Relaxed structures: P-3m1 MgBe2N2(10-11) on Fd-3m Ge(100)

5 cells of MgBe2N2(10-11) on 5 of Ge(100), with [11-2-3] along [001]; the film is strained by +1.1% and −4.8% in the plane and +1.1% along its normal. The learned potential PET-MAD placed the film on the substrate, for up to three pairs of terminations. DFT then relaxed up to 6 Å on each side of the interface, with the rest of the substrate held and the rest of the film rigid, and the same atoms of each slab alone.

The interface (70 Be, 80 Ge, 10 H, 35 Mg and 70 N atoms), relaxed in r2SCAN+rVV10:
265
Lattice="4.0008 4.0008 0 -12.0024 8.0016 0 0 0 53.76" pbc="T T F"
H -2.807 2.016 7.281
H -1.188 2.007 7.287
H 1.194 2.016 7.281
H -6.807 6.016 7.281
H -5.189 6.008 7.287
H -2.807 6.016 7.281
H -1.188 6.008 7.287
H -9.19 10.009 7.287
H -6.807 10.017 7.281
H -5.189 10.009 7.287
Ge 0.005 2.009 8.226
Ge -7.996 6.01 8.226
Ge -3.996 6.01 8.226
Ge 0.005 6.01 8.226
Ge -7.996 10.011 8.226
Ge 0.003 0.008 9.603
Ge -3.997 4.009 9.603
Ge 0.003 4.009 9.603
Ge -7.998 8.01 9.603
Ge -3.997 8.01 9.603
Ge -5.998 4.005 11.012
Ge -1.997 4.005 11.012
Ge 2.004 4.005 11.012
Ge -9.999 8.006 11.012
Ge -5.998 8.006 11.012
Ge -1.999 2.005 12.433
Ge 2.001 2.005 12.433
Ge -6 6.005 12.433
Ge -1.999 6.005 12.433
Ge -6 10.006 12.433
Ge 0 2 13.85
Ge -8.002 6.001 13.85
Ge -4.001 6.001 13.85
Ge 0 6.001 13.85
Ge -8.002 10.002 13.85
Ge 0 0 15.264
Ge -4.001 4.001 15.264
Ge 0 4.001 15.264
Ge -8.002 8.002 15.264
Ge -4.001 8.002 15.264
Ge -6.001 4.001 16.679
Ge -2 4.001 16.679
Ge 2 4.001 16.679
Ge -10.002 8.002 16.679
Ge -6.001 8.002 16.679
Ge -2 2 18.093
Ge 2 2 18.093
Ge -6.001 6.001 18.093
Ge -2 6.001 18.093
Ge -6.001 10.002 18.093
Ge 0 2 19.508
Ge -8.002 6.001 19.508
Ge -4.001 6.001 19.508
Ge 0 6.001 19.508
Ge -8.002 10.002 19.508
Ge 0 0 20.922
Ge -4.001 4.001 20.922
Ge 0 4.001 20.922
Ge -8.002 8.002 20.922
Ge -4.001 8.002 20.922
Ge -6.001 4.001 22.337
Ge -2 4.001 22.337
Ge 2 4.001 22.337
Ge -10.002 8.002 22.337
Ge -6.001 8.002 22.337
Ge -2 2 23.752
Ge 2 2 23.752
Ge -6.001 6.001 23.752
Ge -2 6.001 23.752
Ge -6.001 10.002 23.752
Ge -8.005 9.983 25.094
Ge 0.011 2.004 25.192
Ge -4.007 5.926 25.165
Ge -7.988 5.963 25.204
Ge -0.005 6.055 25.168
Ge -7.979 8.046 26.545
Ge -7.945 11.925 26.53
Ge -0.009 4.072 26.575
Ge -3.956 7.894 26.584
Ge -4.009 3.978 26.709
Ge 2.033 3.921 27.92
Ge -6.007 7.876 27.97
Ge -9.976 8.019 27.989
Ge -2.044 7.863 28.14
Ge -1.97 4.021 28.163
Ge -0.993 1.89 28.991
Ge -5.114 9.94 28.988
Ge -6.615 5.939 29.346
Ge 1.546 1.992 29.388
Ge -1.095 5.929 29.483
Be 0.099 0.119 31.676
Be -1.508 2.554 31.656
Be -3.145 4.92 31.661
Be -4.727 7.332 31.666
Be -6.327 9.729 31.664
N -1.374 0.924 31.928
Mg 0.384 5.323 31.945
Mg 1.961 2.901 31.955
N -2.97 3.324 32.002
Mg -5.264 3.755 32.022
N -4.565 5.72 32.013
Mg -6.848 6.126 31.996
N -6.178 8.128 32.012
Mg -8.453 8.527 32.017
N -7.782 10.514 31.993
N -1.809 5.767 32.212
N -0.203 3.366 32.29
N -9.015 6.562 32.287
N -3.417 8.155 32.303
N -10.619 8.941 32.341
Be -0.021 1.775 32.838
Be -1.622 4.168 32.823
Be -3.251 6.576 32.829
Be -4.834 8.968 32.84
Be -10.436 7.359 32.86
Be -3.288 3.176 33.742
Be 2.302 4.776 33.774
Be -4.888 5.575 33.76
Be -6.492 7.977 33.759
Be -8.096 10.371 33.758
N 2.442 3.179 34.302
N -4.76 3.97 34.303
N 0.845 5.578 34.302
N -6.356 6.375 34.312
N -7.964 8.773 34.31
Mg 0.255 3.598 34.42
Mg -1.337 5.999 34.441
Mg -8.543 6.793 34.442
Mg -2.949 8.396 34.428
Mg -10.149 9.194 34.432
N -1.947 4.018 34.55
N -0.364 1.605 34.555
N -3.538 6.398 34.559
N -10.754 7.197 34.573
N -5.153 8.808 34.569
Be -1.83 2.396 35.099
Be 3.772 3.987 35.101
Be -3.425 4.787 35.1
Be -5.03 7.19 35.102
Be -6.63 9.587 35.108
Be 2.153 3.03 36.053
Be -5.048 3.831 36.053
Be 0.553 5.431 36.053
Be -6.649 6.231 36.053
Be -8.249 8.632 36.053
N 0.668 3.818 36.605
N -6.534 4.618 36.605
N -0.933 6.218 36.605
N -8.134 7.018 36.605
N -9.735 9.419 36.605
Mg 0.081 1.83 36.726
Mg -1.519 4.23 36.726
Mg -3.12 6.631 36.726
Mg -10.321 7.431 36.726
Mg -4.72 9.031 36.726
N -2.107 2.241 36.849
N 3.494 3.842 36.849
N -3.707 4.642 36.849
N -5.307 7.042 36.849
N -6.908 9.443 36.849
Be -3.594 3.03 37.4
Be 2.007 4.63 37.4
Be -5.194 5.43 37.4
Be -6.794 7.831 37.4
Be -8.395 10.231 37.4
Be 0.382 3.665 38.35
Be -1.218 6.065 38.35
Be -8.42 6.865 38.35
Be -2.818 8.466 38.35
Be -10.02 9.266 38.35
N 0.497 2.051 38.902
N -1.103 4.452 38.902
N -2.703 6.852 38.902
N -9.905 7.652 38.902
N -4.304 9.253 38.902
Mg -0.089 0.063 39.023
Mg -1.69 2.464 39.023
Mg -3.29 4.864 39.023
Mg -4.89 7.265 39.023
Mg -6.491 9.665 39.023
N -3.877 2.876 39.145
N 1.724 4.476 39.145
N -5.478 5.276 39.145
N -7.078 7.676 39.145
N -8.678 10.077 39.145
Be 1.837 2.864 39.697
Be -5.365 3.664 39.697
Be 0.237 5.264 39.697
Be -6.965 6.064 39.697
Be -8.565 8.465 39.697
Be 0.212 1.898 40.647
Be -1.388 4.299 40.647
Be -2.989 6.699 40.647
Be -10.19 7.499 40.647
Be -4.589 9.1 40.647
N -1.274 2.685 41.199
N -2.874 5.086 41.199
N -4.474 7.486 41.199
N -11.676 8.287 41.199
N -6.074 9.887 41.199
Mg -3.46 3.098 41.32
Mg 2.141 4.698 41.32
Mg -5.061 5.498 41.32
Mg -6.661 7.899 41.32
Mg -8.261 10.299 41.32
N 1.553 2.709 41.442
N -0.047 5.11 41.442
N -7.248 5.91 41.442
N -1.647 7.51 41.442
N -8.849 8.311 41.442
Be 0.066 3.498 41.994
Be -1.534 5.898 41.994
Be -8.736 6.698 41.994
Be -3.134 8.299 41.994
Be -10.336 9.099 41.994
Be 0.045 0.137 42.93
Be -1.555 2.537 42.93
Be -3.156 4.938 42.93
Be -4.756 7.338 42.93
Be -6.356 9.739 42.93
N -3.032 3.324 43.46
N 2.569 4.925 43.46
N -4.632 5.725 43.46
N -6.233 8.125 43.46
N -7.833 10.526 43.46
Mg 1.969 2.935 43.602
Mg -5.233 3.735 43.602
Mg 0.369 5.335 43.602
Mg -6.833 6.135 43.602
Mg -8.433 8.536 43.602
N -0.227 3.352 43.727
N -1.827 5.752 43.727
N -9.029 6.552 43.727
N -3.427 8.153 43.727
N -10.629 8.953 43.727
Be -0.102 1.75 44.276
Be -1.702 4.15 44.276
Be -3.302 6.551 44.276
Be -10.504 7.351 44.276
Be -4.903 8.951 44.276
Be -3.357 3.156 45.181
Be 2.244 4.757 45.181
Be -4.957 5.557 45.181
Be -6.558 7.957 45.181
Be -8.158 10.358 45.181
N 2.427 3.17 45.732
N -4.775 3.97 45.732
N 0.826 5.57 45.732
N -6.375 6.371 45.732
N -7.975 8.771 45.732
N -0.405 1.611 46.042
Mg 0.253 3.604 45.976
N -2.006 4.011 46.042
Mg -1.347 6.004 45.976
N -3.606 6.412 46.042
Mg -8.549 6.805 45.976
N -10.808 7.212 46.042
Mg -2.948 8.405 45.976
N -5.206 8.812 46.042
Mg -10.149 9.205 45.976
Be -1.867 2.396 46.35
Be 3.734 3.997 46.35
Be -3.467 4.797 46.35
Be -5.068 7.197 46.35
Be -6.668 9.598 46.35

The strained slab of P-3m1 MgBe2N2(10-11) alone (70 Be, 35 Mg and 70 N atoms), relaxed in r2SCAN+rVV10:
175
Lattice="4.0008 4.0008 0 -12.0024 8.0016 0 0 0 28" pbc="T T F"
Be -1.455 2.411 6.654
Be -3.056 4.812 6.654
Be -4.656 7.212 6.654
Be -11.858 8.012 6.654
Be -6.256 9.613 6.654
Mg 2.021 2.804 7.029
N -2.921 3.196 6.952
Mg -5.181 3.604 7.029
N 2.681 4.797 6.952
Mg 0.42 5.205 7.029
N -4.521 5.596 6.952
Mg -6.781 6.005 7.029
N -6.121 7.997 6.952
Mg -8.381 8.405 7.029
N -7.721 10.398 6.952
N -0.146 3.238 7.264
N -1.746 5.638 7.264
N -8.948 6.439 7.264
N -3.347 8.039 7.264
N -10.548 8.839 7.264
Be 0.035 1.65 7.82
Be -1.566 4.051 7.82
Be -3.166 6.451 7.82
Be -10.368 7.252 7.82
Be -4.766 8.852 7.82
Be -3.228 3.056 8.738
Be 2.373 4.657 8.738
Be -4.829 5.457 8.738
Be -6.429 7.857 8.738
Be -8.029 10.258 8.738
N 2.499 3.053 9.28
N -4.702 3.853 9.28
N 0.899 5.453 9.28
N -6.303 6.253 9.28
N -7.903 8.654 9.28
Mg 0.307 3.472 9.413
Mg -1.293 5.873 9.413
Mg -8.495 6.673 9.413
Mg -2.893 8.273 9.413
Mg -10.095 9.074 9.413
N -0.296 1.481 9.538
N -1.896 3.881 9.538
N -3.496 6.282 9.538
N -5.096 8.682 9.538
N -6.697 11.083 9.538
Be -1.772 2.267 10.084
Be 3.829 3.868 10.084
Be -3.372 4.668 10.084
Be -4.973 7.068 10.084
Be -6.573 9.469 10.084
Be 2.207 2.909 11.029
Be -4.994 3.709 11.029
Be 0.607 5.31 11.029
Be -6.595 6.11 11.029
Be -8.195 8.51 11.029
N 0.722 3.696 11.581
N -6.48 4.497 11.581
N -0.878 6.097 11.581
N -8.08 6.897 11.581
N -9.68 9.298 11.581
Mg 0.135 1.708 11.702
Mg -1.465 4.109 11.702
Mg -3.066 6.509 11.702
Mg -10.267 7.309 11.702
Mg -4.666 8.91 11.702
N -2.053 2.12 11.825
N 3.549 3.72 11.825
N -3.653 4.521 11.825
N -5.253 6.921 11.825
N -6.854 9.322 11.825
Be -3.54 2.908 12.376
Be 2.061 4.509 12.376
Be -5.14 5.309 12.376
Be -6.74 7.709 12.376
Be -8.341 10.11 12.376
Be 0.436 3.543 13.326
Be -1.164 5.944 13.326
Be -8.365 6.744 13.326
Be -2.764 8.344 13.326
Be -9.966 9.144 13.326
N 0.551 1.93 13.878
N -1.049 4.33 13.878
N -2.649 6.731 13.878
N -9.851 7.531 13.878
N -4.25 9.132 13.878
Mg -1.636 2.342 13.999
Mg -3.236 4.743 13.999
Mg -4.836 7.143 13.999
Mg -6.437 9.544 13.999
Mg -8.037 11.944 13.999
N -3.823 2.754 14.122
N 1.778 4.354 14.122
N -5.424 5.155 14.122
N -7.024 7.555 14.122
N -8.624 9.956 14.122
Be 1.891 2.742 14.673
Be -5.31 3.542 14.673
Be 0.291 5.143 14.673
Be -6.911 5.943 14.673
Be -8.511 8.344 14.673
Be 0.266 1.777 15.622
Be -1.334 4.177 15.622
Be -2.935 6.578 15.622
Be -10.136 7.378 15.622
Be -4.535 8.978 15.622
N -1.219 2.564 16.175
N -2.82 4.965 16.175
N -4.42 7.365 16.175
N -11.621 8.165 16.175
N -6.02 9.766 16.175
Mg -3.406 2.976 16.296
Mg 2.195 4.577 16.296
Mg -5.007 5.377 16.296
Mg -6.607 7.777 16.296
Mg -8.207 10.178 16.296
N 1.607 2.588 16.418
N 0.007 4.989 16.418
N -7.194 5.789 16.418
N -1.593 7.389 16.418
N -8.795 8.189 16.418
Be 0.12 3.376 16.97
Be -1.48 5.777 16.97
Be -8.681 6.577 16.97
Be -3.08 8.177 16.97
Be -10.282 8.978 16.97
Be -1.501 2.416 17.906
Be -3.102 4.816 17.906
Be -4.702 7.217 17.906
Be -11.903 8.017 17.906
Be -6.302 9.617 17.906
N -2.978 3.203 18.436
N 2.623 4.803 18.436
N -4.578 5.604 18.436
N -6.178 8.004 18.436
N -7.779 10.405 18.436
Mg 2.023 2.813 18.578
Mg -5.178 3.614 18.578
Mg 0.423 5.214 18.578
Mg -6.779 6.014 18.578
Mg -8.379 8.415 18.578
N -0.173 3.231 18.703
N -1.773 5.631 18.703
N -8.974 6.431 18.703
N -3.373 8.032 18.703
N -10.575 8.832 18.703
Be -0.047 1.628 19.252
Be -1.648 4.029 19.252
Be -3.248 6.429 19.252
Be -10.449 7.229 19.252
Be -4.848 8.83 19.252
Be -3.303 3.035 20.157
Be 2.298 4.635 20.157
Be -4.903 5.436 20.157
Be -6.504 7.836 20.157
Be -8.104 10.237 20.157
N 2.481 3.049 20.708
N -4.721 3.849 20.708
N 0.881 5.449 20.708
N -6.321 6.249 20.708
N -7.921 8.65 20.708
N -0.351 1.49 21.018
Mg 0.307 3.483 20.952
N -1.952 3.89 21.018
Mg -1.293 5.883 20.952
N -3.552 6.291 21.018
Mg -8.494 6.683 20.952
Mg -2.893 8.284 20.952
N -5.152 8.691 21.018
Mg -10.095 9.084 20.952
N -6.752 11.092 21.018
Be -1.813 2.275 21.326
Be 3.788 3.875 21.326
Be -3.413 4.676 21.326
Be -5.013 7.076 21.326
Be -6.614 9.476 21.326
